Relaxed structures: R-3m Bi3Se4(0001) on Fm-3m Rh(100)

7 cells of Bi3Se4(0001) on 15 of Rh(100), with [5-4-10] along [03-5]; the film is strained by −0.6% and −4.3% in the plane and +4.1% along its normal. The learned potential PET-MAD placed the film on the substrate, for up to three pairs of terminations. DFT then relaxed up to 6 Å on each side of the interface, with the rest of the substrate held and the rest of the film rigid, and the same atoms of each slab alone.

The interface (21 Bi, 105 Rh and 28 Se atoms), relaxed in r2SCAN+rVV10:
154
Lattice="2.6831 10.7325 0 -10.7325 -2.6831 0 0 0 38.4" pbc="T T F"
Rh -8.044 -0.003 7.269
Rh -5.361 -0.003 7.269
Rh -2.678 -0.003 7.269
Rh -8.044 2.68 7.269
Rh -5.361 2.68 7.269
Rh -2.678 2.68 7.269
Rh 0.005 2.68 7.269
Rh -8.044 5.363 7.269
Rh -5.361 5.363 7.269
Rh -2.678 5.363 7.269
Rh 0.005 5.363 7.269
Rh -8.044 8.046 7.269
Rh -5.361 8.046 7.269
Rh -2.678 8.046 7.269
Rh 0.005 8.046 7.269
Rh -9.389 -1.344 9.077
Rh -6.706 -1.344 9.077
Rh -9.389 1.339 9.077
Rh -6.706 1.339 9.077
Rh -4.023 1.339 9.077
Rh -1.34 1.339 9.077
Rh -6.706 4.023 9.077
Rh -4.023 4.022 9.077
Rh -1.34 4.022 9.077
Rh -6.706 6.706 9.077
Rh -4.023 6.706 9.077
Rh -1.34 6.706 9.077
Rh 1.343 6.706 9.077
Rh -1.34 9.389 9.077
Rh 1.343 9.389 9.077
Rh -8.049 0 10.97
Rh -5.366 0 10.97
Rh -2.683 0 10.97
Rh 0.001 0 10.97
Rh -8.049 2.683 10.97
Rh -5.366 2.683 10.97
Rh -2.683 2.683 10.97
Rh 0.001 2.683 10.97
Rh -8.049 5.366 10.97
Rh -5.366 5.366 10.97
Rh -2.683 5.366 10.97
Rh 0.001 5.366 10.97
Rh -5.366 8.049 10.97
Rh -2.683 8.049 10.97
Rh 0.001 8.049 10.97
Rh -9.391 -1.342 12.864
Rh -6.708 -1.342 12.864
Rh -9.391 1.342 12.864
Rh -6.708 1.342 12.864
Rh -4.025 1.342 12.864
Rh -1.342 1.342 12.864
Rh -6.708 4.025 12.864
Rh -4.025 4.025 12.864
Rh -1.342 4.025 12.864
Rh -6.708 6.708 12.864
Rh -4.025 6.708 12.864
Rh -1.342 6.708 12.864
Rh 1.342 6.708 12.864
Rh -1.342 9.391 12.864
Rh 1.342 9.391 12.864
Rh -8.042 -0.013 14.741
Rh -5.358 -0.008 14.748
Rh -8.052 2.703 14.743
Rh -5.37 2.696 14.735
Rh -2.686 2.688 14.739
Rh 0.008 2.689 14.731
Rh -0.012 5.381 14.745
Rh -2.678 -0.021 14.763
Rh -8.054 5.378 14.772
Rh -5.372 5.369 14.772
Rh -2.7 5.385 14.761
Rh -8.035 8.041 14.755
Rh -5.355 8.03 14.774
Rh -0.005 8.038 14.77
Rh -2.681 8.051 14.783
Rh -9.375 -1.354 16.6
Rh -6.704 -1.36 16.636
Rh -6.709 1.344 16.582
Rh -4.026 1.338 16.596
Rh -1.346 1.32 16.582
Rh -9.391 1.369 16.569
Rh -1.355 4.026 16.598
Rh -4.034 4.056 16.623
Rh -1.337 6.7 16.645
Rh 1.344 6.733 16.648
Rh -1.345 9.391 16.64
Rh -6.711 4.018 16.653
Rh -6.701 6.684 16.653
Rh -4.033 6.722 16.679
Rh 1.356 9.387 16.659
Rh -0.018 2.709 18.363
Rh -8.038 0.059 18.479
Rh -5.403 0.067 18.539
Rh -2.589 0.082 18.525
Rh -8.054 2.648 18.489
Rh -5.38 2.662 18.458
Rh -2.626 2.685 18.495
Rh -2.73 5.301 18.547
Rh -10.721 -2.661 18.6
Rh -0.001 5.292 18.585
Rh 0.029 8.028 18.638
Rh -8.082 5.297 18.656
Rh -5.339 5.295 18.709
Rh -5.341 8.075 18.656
Rh -2.728 8.055 18.689
Se -9.444 -1.084 20.026
Se -1.278 9.579 19.969
Se -1.396 6.575 20.073
Se -6.728 6.659 20.106
Se -4.003 2.357 20.445
Se -6.707 0.331 20.616
Se -9.352 2.336 20.652
Bi -6.725 3.614 20.683
Bi -1.125 3.414 20.78
Bi -1.379 0.305 21.127
Bi -3.882 5.079 21.11
Bi 1.263 7.849 21.121
Bi -4.092 8.348 21.077
Bi -4.246 0.281 22.492
Se -8.445 -0.001 24.402
Se -1.183 0.399 24.435
Se -5.009 2.359 24.37
Se -8.825 4.222 24.423
Se -1.569 4.61 24.41
Se -5.403 6.517 24.402
Se -1.922 8.766 24.36
Bi -9.487 -2.181 25.965
Bi -6.038 0.119 25.965
Bi -2.588 2.419 25.965
Bi -6.421 4.336 25.965
Bi 0.862 4.719 25.965
Bi -2.971 6.635 25.965
Bi 0.478 8.935 25.965
Se -3.603 0.211 27.667
Se -7.436 2.127 27.667
Se -0.153 2.51 27.667
Se -3.986 4.427 27.667
Se -7.819 6.343 27.667
Se -0.537 6.727 27.667
Se -4.37 8.643 27.667
Bi -8.444 -0.088 29.713
Bi -1.161 0.295 29.713
Bi -4.994 2.212 29.713
Bi -8.827 4.128 29.713
Bi -1.544 4.511 29.713
Bi -5.377 6.428 29.713
Bi -1.927 8.728 29.713
Se -9.469 -2.28 31.182
Se -6.019 0.02 31.182
Se -2.569 2.32 31.182
Se -6.402 4.236 31.182
Se 0.881 4.62 31.182
Se -2.952 6.536 31.182
Se 0.497 8.836 31.182

The strained slab of R-3m Bi3Se4(0001) alone (21 Bi and 28 Se atoms), relaxed in r2SCAN+rVV10:
49
Lattice="2.6831 10.7325 0 -10.7325 -2.6831 0 0 0 25.6" pbc="T T F"
Se -7.378 8.041 6.696
Bi -4.73 8.449 7.851
Bi 0.012 2.293 8.123
Se -2.805 2.319 8.31
Se -2.742 6.368 8.32
Se 1.078 5.23 8.378
Se -6.164 0.28 8.503
Se -6.243 4.416 8.541
Se 0.264 9.082 8.472
Bi -7.2 7.69 9.405
Bi -3.718 0.212 9.891
Bi -7.416 2.363 9.91
Bi -3.921 4.446 9.875
Bi -0.455 6.911 9.909
Se -1.192 0.404 12.142
Se -5.003 2.344 12.129
Se -8.842 4.252 12.099
Se -1.528 4.613 12.132
Se -5.341 6.491 12.11
Se -1.942 8.83 12.112
Se -8.445 0.02 12.15
Bi -9.472 -2.176 13.716
Bi -6.022 0.124 13.716
Bi -2.573 2.424 13.716
Bi -6.406 4.341 13.716
Bi 0.877 4.724 13.716
Bi -2.956 6.64 13.716
Bi 0.494 8.94 13.716
Se -3.588 0.216 15.417
Se -7.421 2.132 15.417
Se -0.138 2.515 15.417
Se -3.971 4.432 15.417
Se -7.804 6.348 15.417
Se -0.521 6.732 15.417
Se -4.354 8.648 15.417
Bi -8.428 -0.083 17.463
Bi -1.145 0.3 17.463
Bi -4.978 2.216 17.463
Bi -8.812 4.133 17.463
Bi -1.529 4.516 17.463
Bi -5.362 6.433 17.463
Bi -1.912 8.732 17.463
Se -9.453 -2.275 18.932
Se -6.003 0.025 18.932
Se -2.554 2.325 18.932
Se -6.387 4.241 18.932
Se 0.896 4.625 18.932
Se -2.937 6.541 18.932
Se 0.513 8.841 18.932
